Relaxed structures: P63/mmc C(0001) on I4/mcm CuAl2(110)

4 cells of C(0001) on 1 of CuAl2(110), with [2-1-10] along [001]; the film is strained by −0.4% and −2.5% in the plane and +0.2% along its normal. The learned potential PET-MAD placed the film on the substrate, for up to three pairs of terminations. DFT then relaxed up to 6 Å on each side of the interface, with the rest of the substrate held and the rest of the film rigid, and the same atoms of each slab alone.

The interface (Al12C32Cu6), relaxed in r2SCAN+rVV10:
50
Lattice="4.7912 0 0 2.3956 4.2355 0 0 0 38.4" pbc="T T F"
Al 4.783 0.748 7.066
Al 4.786 3.497 7.064
Al 2.391 2.121 8.315
Cu 1.195 0.005 9.2
Cu 3.589 0.005 9.203
Al 4.786 2.123 9.903
Al 2.392 0.781 11.299
Al 2.393 3.469 11.296
Al 4.791 2.118 12.623
Cu 1.198 0.001 13.374
Cu 3.593 0.002 13.374
Al 2.396 2.119 14.131
Al 4.784 0.756 15.466
Al 4.798 3.491 15.467
Al 2.395 2.126 16.865
Cu 1.197 0.009 17.573
Cu 3.592 0.009 17.569
Al 4.791 2.127 18.026
C 2.453 0.649 21.124
C 4.848 0.647 21.13
C 2.454 2.057 21.125
C 4.85 2.056 21.122
C 3.649 2.767 21.124
C 6.047 2.767 21.125
C 3.652 4.175 21.128
C 6.047 4.175 21.128
C 1.289 1.33 24.426
C 3.685 1.331 24.426
C 2.485 2.04 24.426
C 4.881 2.04 24.426
C 2.487 3.448 24.426
C 4.883 3.448 24.426
C 3.683 4.157 24.426
C 6.079 4.158 24.426
C 2.481 0.669 27.769
C 4.877 0.669 27.769
C 2.481 2.076 27.769
C 4.877 2.076 27.769
C 3.679 2.787 27.769
C 6.075 2.787 27.769
C 3.679 4.194 27.769
C 6.075 4.194 27.769
C 1.268 1.338 31.305
C 3.664 1.338 31.305
C 2.466 2.049 31.305
C 4.862 2.049 31.305
C 2.466 3.456 31.305
C 4.862 3.456 31.305
C 3.664 4.166 31.305
C 6.059 4.166 31.305

The strained slab of P63/mmc C(0001) alone (C32), relaxed in r2SCAN+rVV10:
32
Lattice="4.7912 0 0 2.3956 4.2355 0 0 0 24" pbc="T T F"
C 2.498 0.639 6.786
C 4.893 0.639 6.786
C 2.5 2.048 6.786
C 4.896 2.048 6.786
C 3.695 2.757 6.786
C 6.091 2.757 6.786
C 3.698 4.166 6.786
C 6.093 4.165 6.786
C 1.345 1.34 10.268
C 3.741 1.34 10.268
C 2.541 2.05 10.267
C 4.937 2.05 10.268
C 2.543 3.458 10.268
C 4.939 3.458 10.268
C 3.739 4.167 10.268
C 6.135 4.167 10.268
C 2.561 0.67 13.734
C 4.956 0.67 13.734
C 2.561 2.077 13.734
C 4.956 2.077 13.734
C 3.758 2.788 13.734
C 6.154 2.788 13.734
C 3.758 4.195 13.734
C 6.154 4.195 13.734
C 1.347 1.339 17.27
C 3.743 1.339 17.27
C 2.545 2.05 17.27
C 4.941 2.05 17.27
C 2.545 3.457 17.27
C 4.941 3.457 17.27
C 3.743 4.167 17.27
C 6.139 4.167 17.27

The interface (Al12C32Cu6), relaxed in r2SCAN+rVV10:
50
Lattice="4.7912 0 0 2.3956 4.2355 0 0 0 38.4" pbc="T T F"
Al 4.788 2.121 6.845
Cu 1.197 0.002 7.284
Cu 3.594 0 7.28
Al 2.395 2.119 7.993
Al 4.79 0.754 9.386
Al 4.79 3.489 9.384
Al 2.396 2.118 10.719
Cu 1.198 0 11.471
Cu 3.593 0 11.471
Al 4.791 2.118 12.241
Al 2.39 0.778 13.547
Al 2.398 3.462 13.549
Al 4.787 2.123 14.963
Cu 1.194 0.005 15.645
Cu 3.589 0.004 15.631
Al 2.392 2.123 16.542
Al 4.769 0.751 17.766
Al 4.803 3.498 17.771
C 1.239 0.087 21.282
C 3.635 0.087 21.285
C 1.241 1.495 21.28
C 3.636 1.495 21.281
C 2.437 2.205 21.277
C 4.833 2.204 21.283
C 2.439 3.613 21.282
C 4.835 3.613 21.284
C 2.483 0.826 24.602
C 4.879 0.826 24.602
C 1.284 1.535 24.602
C 3.68 1.535 24.602
C 3.681 2.943 24.602
C 6.077 2.943 24.602
C 2.482 3.653 24.602
C 4.877 3.653 24.602
C 1.312 0.188 27.955
C 3.708 0.188 27.955
C 1.312 1.595 27.955
C 3.708 1.595 27.955
C 2.51 2.305 27.955
C 4.906 2.305 27.955
C 2.51 3.713 27.955
C 4.906 3.713 27.955
C 2.495 0.857 31.49
C 4.89 0.857 31.49
C 1.297 1.567 31.491
C 3.692 1.567 31.491
C 3.692 2.975 31.49
C 6.088 2.975 31.49
C 2.495 3.685 31.491
C 4.89 3.685 31.491
